Relaxed structures: amorphous SiO2/HfO2 with an oxide layer of 75% La and 25% Sc

Each slab has the added oxide between SiO2 below and HfO2 above. Learned potentials melted, quenched and relaxed it. DFT then relaxed only its middle, for up to 12 steps.

A slab (Hf24La6O108Sc2Si24), relaxed in r2SCAN:
164
Lattice="10.5 0 0 0 10.5 0 0 0 29" pbc="T T F"
O 7.371 4.934 5.193
O 4.651 5.591 5.165
O 1.428 1.684 5.44
O 9.384 2.866 5.435
O 2.756 3.813 5.401
O 6.246 7.569 5.38
O 9.777 0.232 5.705
Si 6.162 5.963 5.682
O 4.251 1.66 5.867
Si 10.389 1.69 6.008
O 6.855 2.518 6.045
Si 8.045 3.649 6.021
Si 3.29 5.213 5.984
O 2.093 6.323 5.996
O 6.211 10.37 6.006
Si 2.782 2.344 6.089
O 8.3 8.687 6.153
O 0.492 8.458 6.343
Si 6.706 8.83 6.326
Si 5.757 1.38 6.48
Si 9.676 9.382 6.588
Si 1.117 7.121 7.035
O 6.214 5.723 7.287
O 8.59 4.231 7.461
O 3.717 4.89 7.514
O 10.267 6.33 7.52
O 10.495 1.789 7.64
O 2.528 2.356 7.708
O 6.161 8.542 7.822
O 5.701 1.542 8.093
O 9.468 9.701 8.159
O 0.676 4.146 8.325
Si 9.78 4.975 8.287
Si 5.046 5.304 8.319
O 2.06 7.514 8.306
Si 1.121 2.605 8.482
O 5.361 4.059 9.229
Si 5.324 8.22 9.208
Si 5.814 2.527 9.349
O 4.933 6.635 9.251
O 3.867 8.978 9.384
Si 2.331 8.462 9.579
Si 10.085 9.437 9.649
O 1.233 9.65 9.584
O 7.342 2.721 9.843
O 9.141 4.993 9.782
O 1.434 2.164 9.998
O 9.807 7.942 10.173
O 4.747 1.825 10.294
O 9.455 0.065 10.621
Si 8.358 3.741 10.607
O 6.167 8.651 10.561
O 9.548 2.707 10.954
O 2.094 7.598 10.983
Si 1.54 2.381 11.6
Si 9.495 1.248 11.705
Si 4.555 1.515 11.838
O 7.81 4.555 11.844
La 10.062 6.506 11.811
Si 5.492 8.979 12.024
O 4.845 10.455 12.02
O 1.557 3.866 12.144
O 2.951 1.693 12.206
O 4.349 7.855 12.218
O 0.522 1.305 12.382
Si 2.78 7.647 12.498
O 5.302 2.637 12.686
O 8.356 1.195 12.804
O 9.224 8.024 13.181
O 2.484 6.272 13.292
O 2.116 8.777 13.425
O 6.341 8.945 13.409
Sc 7.004 3.65 13.531
La 3.514 4.08 13.648
O 5.676 5.152 13.832
O 8.836 3.759 14.329
La 2.158 0.332 14.429
Si 9.199 7.795 14.771
O 4.428 10.333 14.814
Si 5.674 9.27 14.897
O 6.595 2.229 14.982
O 10.368 6.637 15.048
La 8.504 0.995 15.081
O 3.446 2.221 15.195
O 7.899 6.934 15.3
O 5.066 7.897 15.53
Hf 5.775 5.983 15.603
Hf 9.102 5.09 15.746
La 2.191 6.96 15.679
O 9.631 9.1 15.67
O 3.897 5.16 15.826
O 6.713 10.15 15.76
Hf 5.117 1.498 15.981
O 0.341 1.058 16.082
O 7.094 4.58 16.12
O 0.353 4.218 16.173
O 2.2 9.249 16.427
Hf 0.287 2.682 17.279
Hf 0.318 9.721 17.322
O 8.714 2.551 17.53
O 5.364 2.985 17.574
O 4.881 0.457 17.743
O 2.251 5.783 17.713
O 2.205 2.995 17.844
O 8.788 5.411 17.797
O 5.457 5.683 17.837
Hf 3.717 4.375 18.043
Hf 7.131 4.314 18.177
Sc 3.389 9.723 18.186
O 1.664 0.302 18.448
O 0.613 8.033 18.418
O 9.381 10.363 18.52
O 6.755 8.126 18.974
O 3.616 8.011 19.119
La 8.845 7.248 19.241
Hf 8.678 1.529 19.392
Hf 5.424 1.588 19.406
O 0.143 2.292 19.423
Hf 1.852 6.706 19.409
Hf 5.391 6.946 19.486
Hf 2.186 1.873 19.58
O 7.091 2.844 19.558
O 3.895 2.959 19.68
O 3.607 5.503 19.876
O 7.015 5.554 19.902
O 3.672 0.372 19.985
O 7.06 0.376 19.975
O 0.245 5.717 20
O 1.893 1.5 21.592
O 5.387 1.498 21.586
O 8.896 1.501 21.584
O 1.893 6.748 21.588
O 5.391 6.749 21.588
O 8.894 6.752 21.586
O 1.891 4.226 21.782
O 5.388 4.228 21.777
O 8.89 4.23 21.779
O 1.894 9.475 21.78
O 5.389 9.477 21.784
O 8.893 9.481 21.78
Hf 0.144 0.097 22.073
Hf 3.641 0.096 22.077
Hf 7.141 0.095 22.071
Hf 0.14 5.346 22.072
Hf 3.64 5.347 22.073
Hf 7.14 5.346 22.071
Hf 1.891 2.762 23.174
Hf 5.389 2.761 23.167
Hf 8.891 2.76 23.166
Hf 1.891 8.011 23.171
Hf 5.391 8.01 23.172
Hf 8.892 8.013 23.168
O 0.141 1.472 23.543
O 3.642 1.473 23.546
O 7.142 1.471 23.537
O 0.141 6.723 23.54
O 3.64 6.721 23.543
O 7.142 6.722 23.54
O 0.138 3.913 23.597
O 3.641 3.914 23.599
O 7.138 3.911 23.593
O 0.142 9.165 23.598
O 3.64 9.163 23.604
O 7.141 9.162 23.597

A slab (Hf24La6O108Sc2Si24), relaxed in r2SCAN:
164
Lattice="10.5 0 0 0 10.5 0 0 0 30" pbc="T T F"
O 0.847 8.879 5.42
O 0.932 1.259 5.635
O 0.265 6.257 5.747
O 2.784 7.264 5.762
Si 1.23 7.497 6.19
O 1.045 3.868 6.34
Si 0.783 10.255 6.271
O 8.918 4.305 6.409
O 5.348 8.243 6.372
O 4.71 5.647 6.5
Si 4.135 7.156 6.619
Si 10.377 4.962 6.653
Si 1.398 2.364 6.764
O 9.794 10.191 6.867
O 8.168 1.87 6.99
O 2.973 2.084 7.066
O 4.761 0.127 7.156
O 6.418 3.913 7.187
O 2.071 10.156 7.289
Si 7.937 3.423 7.364
Si 5.804 9.42 7.44
O 7.31 9.97 7.372
Si 8.584 0.428 7.614
Si 3.33 0.616 7.695
Si 5.347 4.935 7.815
O 1.03 7.616 7.819
O 0.608 2.029 8.145
O 10.328 5.417 8.216
O 3.703 7.353 8.178
O 4.253 4.157 8.725
O 5.888 6.121 8.837
O 8.192 3.64 8.937
O 5.713 8.797 8.944
Si 0.256 6.779 8.984
O 9.165 0.664 9.136
Si 4.938 7.411 9.234
O 3.46 0.611 9.303
Si 0.06 1.334 9.476
O 9.597 7.58 9.842
O 0.943 0.081 9.954
O 1.323 6.401 10.123
Si 4.784 3.621 10.261
Si 7.761 4.209 10.396
Si 2.458 0.243 10.499
O 6.19 4.34 10.506
O 0.02 2.506 10.584
O 5.191 2.067 10.722
O 4.561 7.163 10.762
O 8.359 5.623 10.874
Si 8.933 7.087 11.275
O 2.373 1.643 11.368
O 3.761 4.115 11.355
O 2.794 9.491 11.392
O 8.2 3.106 11.497
La 1.823 4.988 11.668
O 7.79 8.199 11.701
O 6.568 0.19 12.031
Si 9.688 2.687 11.966
Si 5.531 1.448 12.189
Si 4.645 7.103 12.382
O 9.963 6.842 12.546
Si 6.825 9.167 12.615
O 10.401 3.949 12.7
O 5.364 8.505 12.835
O 9.587 1.421 12.929
Si 2.695 1.492 12.925
O 3.1 6.844 12.877
La 1.455 8.507 12.895
O 4.206 0.953 13.023
O 5.592 5.971 13.044
O 6.138 2.47 13.313
O 1.647 0.503 13.633
O 2.471 2.963 13.617
O 7.549 9.467 14.045
Sc 9.688 5.024 14.239
La 8.021 1.482 14.459
La 5.711 4.428 14.511
O 8.24 3.837 14.636
O 0.103 8.949 14.874
O 2.731 9.088 15.069
Si 2.268 3.419 15.168
O 0.946 4.416 15.37
Hf 1.019 0.101 15.488
O 3.644 4.039 15.689
O 8.947 6.224 15.81
La 8.584 8.838 15.944
O 9.686 0.585 16.082
O 1.781 2.153 16.138
Hf 3.011 8.313 16.733
O 4.66 7.212 16.779
O 6.835 10.343 17.008
O 6.997 4.598 17.131
Si 8.109 5.787 17.102
O 1.455 7.119 17.191
O 1.751 9.997 17.362
O 7.362 7.163 17.535
La 0.879 3.683 17.763
O 9.323 5.507 18.316
Hf 5.563 7.112 18.522
O 4.292 9.087 18.485
O 4.437 5.307 18.627
O 9.658 8.918 18.587
O 5.107 1.887 18.741
Hf 5.99 10.493 18.652
O 10.32 1.761 18.764
Sc 5.944 3.9 18.753
Hf 0.401 7.119 18.79
Hf 0.656 10.414 18.924
O 2.503 3.311 19.431
O 1.439 5.655 19.587
O 6.634 8.631 19.588
O 7.649 3.324 19.673
O 6.726 5.713 19.72
O 1.513 8.516 19.73
O 7.614 0.433 19.821
O 2.283 0.431 19.999
Hf 3.692 1.912 20.188
Hf 8.946 1.926 20.225
Hf 3.276 5.171 20.184
Hf 8.454 9.017 20.23
Hf 8.513 5.189 20.262
Hf 3.35 9.061 20.286
O 4.2 7.154 20.541
O 9.463 7.105 20.601
O 9.927 0.029 20.761
O 4.701 0.086 20.762
O 4.675 3.667 20.778
O 9.891 3.691 20.793
O 3.396 1.886 22.378
O 8.643 1.884 22.375
O 3.391 5.378 22.381
O 8.64 5.378 22.382
O 3.394 8.877 22.382
O 8.642 8.875 22.38
O 0.668 1.88 22.575
O 5.92 1.879 22.57
O 0.666 5.379 22.584
O 5.917 5.378 22.578
O 0.668 8.877 22.578
O 5.918 8.878 22.575
Hf 4.806 0.129 22.864
Hf 10.056 0.129 22.862
Hf 4.802 3.628 22.863
Hf 10.053 3.629 22.867
Hf 4.803 7.126 22.865
Hf 10.053 7.128 22.871
Hf 2.14 1.879 23.962
Hf 7.39 1.879 23.959
Hf 2.139 5.377 23.967
Hf 7.388 5.377 23.965
Hf 2.139 8.877 23.966
Hf 7.388 8.877 23.963
O 3.433 0.131 24.334
O 8.682 0.131 24.329
O 3.431 3.628 24.337
O 8.682 3.627 24.339
O 3.43 7.128 24.335
O 8.68 7.128 24.341
O 0.993 0.13 24.389
O 6.243 0.13 24.388
O 0.991 3.627 24.394
O 6.241 3.627 24.388
O 0.99 7.13 24.398
O 6.24 7.129 24.391
